Relaxed surfaces of CrB2 (R-3m)

Miller indices refer to the conventional cell with roughly a = 2.9 Å, c = 19.4 Å. A slab's termination, or an adsorbate's site, needn't be the most stable one. Unless it was free, the lattice is the bulk crystal's, which may come from another functional.

A (10-14) slab (24 B and 12 Cr atoms, net moment 1.8 μB), relaxed in r2SCAN:
36
Lattice="2.9019 0 0 0 7.1963 0 0 0 26.4576" pbc="T T F"
B 0 3.96 7.234
B 0 0.896 7.407
Cr 1.451 2.428 7.357
B 1.451 4.528 7.742
B 1.451 0.434 8.057
Cr 0 6.03 8.201
B 1.451 1.792 9.377
Cr 0 3.469 9.446
B 1.451 5.084 9.475
B 0 5.475 10.257
B 0 1.609 10.409
Cr 1.451 7.121 10.357
B 0 2.944 11.598
Cr 1.451 4.617 11.66
B 0 6.26 11.741
B 1.451 6.653 12.483
Cr 0 1.104 12.576
B 1.451 2.774 12.639
B 1.451 4.115 13.819
Cr 0 5.785 13.881
B 1.451 0.236 13.974
B 0 0.63 14.717
Cr 1.451 2.272 14.797
B 0 3.945 14.86
B 0 5.28 16.049
Cr 1.451 6.965 16.1
B 0 1.415 16.201
B 1.451 1.806 16.983
Cr 0 3.42 17.012
B 1.451 5.098 17.08
Cr 0 0.859 18.256
B 1.451 6.455 18.401
B 1.451 2.361 18.716
Cr 1.451 4.461 19.1
B 0 5.993 19.051
B 0 2.929 19.224

A (01-12) slab (24 B and 12 Cr atoms, net moment 3.1 μB), relaxed in r2SCAN:
36
Lattice="2.9019 0 0 0 6.5853 0 0 0 28.1675" pbc="T T F"
Cr 1.451 1.911 7.373
B 0 0.404 7.549
B 1.451 4.003 8.056
B 0 3.23 8.236
B 1.451 6.534 8.172
Cr 0 5.225 8.947
Cr 0 1.342 9.606
B 1.451 6.417 10
B 0 3.35 10.115
B 1.451 2.544 10.756
B 0 6.176 10.84
Cr 1.451 4.578 11.279
Cr 1.451 0.721 12.025
B 1.451 2.742 12.539
B 0 5.728 12.46
B 0 1.917 13.194
B 1.451 5.5 13.268
Cr 0 3.934 13.727
Cr 0 0.078 14.44
B 1.451 5.097 14.899
B 0 2.095 14.973
B 1.451 1.27 15.629
B 0 4.869 15.708
Cr 1.451 3.291 16.142
Cr 1.451 6.02 16.889
B 0 4.421 17.327
B 1.451 1.468 17.412
B 0 0.662 18.052
B 1.451 4.18 18.168
Cr 0 2.67 18.562
Cr 0 5.373 19.22
B 0 0.782 19.932
B 1.451 4.064 19.995
B 1.451 0.009 20.111
B 0 3.608 20.618
Cr 1.451 2.101 20.795

A (01-15) slab (40 B and 20 Cr atoms), relaxed in r2SCAN:
60
Lattice="5.8127 0 0 -1.4577 7.6212 0 0 0 24.4296" pbc="T T F"
B 0.016 1.551 7.559
B 2.923 1.551 7.559
Cr 1.465 3.107 7.814
Cr 4.371 3.107 7.814
B 1.472 0.985 8.04
B 4.378 0.985 8.04
B 0.014 5.392 8.169
B 2.92 5.392 8.169
Cr 1.467 7.023 8.367
Cr 4.374 7.023 8.367
B 1.467 4.954 8.948
B 4.374 4.954 8.948
B 0.016 3.961 9.247
B 2.923 3.961 9.247
B 1.477 0.29 9.713
B 4.383 0.29 9.713
Cr 0.023 1.865 9.821
Cr 2.93 1.865 9.821
Cr 0.018 5.781 10.401
Cr 2.924 5.781 10.401
B 1.473 7.435 10.464
B 4.38 7.435 10.464
B 0.02 3.612 10.993
B 2.926 3.612 10.993
B 1.474 2.637 11.334
B 4.381 2.637 11.334
Cr 1.477 0.513 11.937
Cr 4.384 0.512 11.937
B 1.473 6.499 11.863
B 4.38 6.499 11.863
Cr 1.474 4.385 12.493
Cr 4.381 4.385 12.493
B 0.021 6.02 12.566
B 2.927 6.02 12.566
B 1.477 2.26 13.096
B 4.384 2.26 13.096
B 0.025 1.285 13.436
B 2.932 1.285 13.436
B 0.021 5.084 13.965
B 2.927 5.084 13.965
Cr 1.476 6.738 14.029
Cr 4.382 6.738 14.029
Cr 0.022 3.033 14.609
Cr 2.928 3.033 14.609
B 1.475 4.608 14.716
B 4.381 4.608 14.716
B 0.029 0.936 15.183
B 2.935 0.936 15.183
B 0.026 7.565 15.482
B 2.933 7.565 15.482
Cr 0.027 5.495 16.063
Cr 2.933 5.496 16.063
B 1.48 7.127 16.261
B 4.387 7.127 16.261
B 1.48 3.913 16.39
B 4.386 3.913 16.39
Cr 1.486 1.791 16.616
Cr 4.393 1.791 16.616
B 0.029 3.347 16.871
B 2.935 3.347 16.871

A (10-17) slab (48 B and 24 Cr atoms), relaxed in r2SCAN with the first 28 atoms held:
72
Lattice="5.8127 0 0 -1.4396 8.6589 0 0 0 25.2806" pbc="T T F"
B -0.002 0.973 10.745
B 2.904 0.973 10.745
B 0.006 5.821 10.838
B 2.913 5.821 10.838
Cr 0.009 7.994 11.115
Cr 2.916 7.994 11.115
Cr 1.457 4.212 11.181
Cr 4.364 4.212 11.181
B 1.46 6.384 11.459
B 4.367 6.384 11.459
B 0.002 2.573 11.551
B 2.908 2.573 11.551
B 1.456 2.677 12.594
B 4.362 2.677 12.594
B 1.464 7.526 12.686
B 4.37 7.526 12.686
Cr 0 1.039 12.964
Cr 2.907 1.039 12.964
Cr 0.009 5.916 13.03
Cr 2.915 5.916 13.03
B 0.012 8.088 13.307
B 2.918 8.088 13.307
B 1.46 4.278 13.4
B 4.366 4.278 13.4
B 0.007 4.381 14.443
B 2.913 4.381 14.443
B 1.455 0.571 14.535
B 4.361 0.571 14.535
B 0.002 2.381 7.097
B 2.908 2.381 7.097
B 1.457 3.078 7.445
B 4.364 3.078 7.445
Cr -0.002 4.744 7.374
Cr 2.904 4.744 7.374
Cr 1.45 0.93 7.6
Cr 4.357 0.93 7.6
B 1.459 8.035 7.981
B 4.365 8.035 7.981
B 0.006 7.858 8.795
B 2.912 7.858 8.795
B 1.455 4.145 8.912
B 4.362 4.145 8.912
Cr 0.001 2.533 9.348
Cr 2.908 2.533 9.348
Cr 1.458 6.334 9.321
Cr 4.364 6.334 9.321
B 0.003 4.71 9.567
B 2.91 4.71 9.567
B 1.45 0.873 9.698
B 4.356 0.873 9.698
Cr 1.459 2.719 14.815
Cr 4.365 2.719 14.815
Cr 1.464 7.626 14.886
Cr 4.371 7.626 14.886
B 0.002 1.173 15.186
B 2.908 1.173 15.186
B 0.013 5.931 15.206
B 2.919 5.931 15.206
B 1.467 6.04 16.514
B 4.373 6.04 16.514
Cr 0.008 4.347 16.627
Cr 2.915 4.347 16.627
Cr 1.458 0.552 16.679
Cr 4.364 0.552 16.679
B 0 2.197 16.67
B 2.907 2.197 16.67
B 0.013 6.968 16.713
B 2.92 6.968 16.713
B 1.458 2.839 17.066
B 4.364 2.839 17.066
B 1.466 7.691 17.118
B 4.373 7.691 17.118
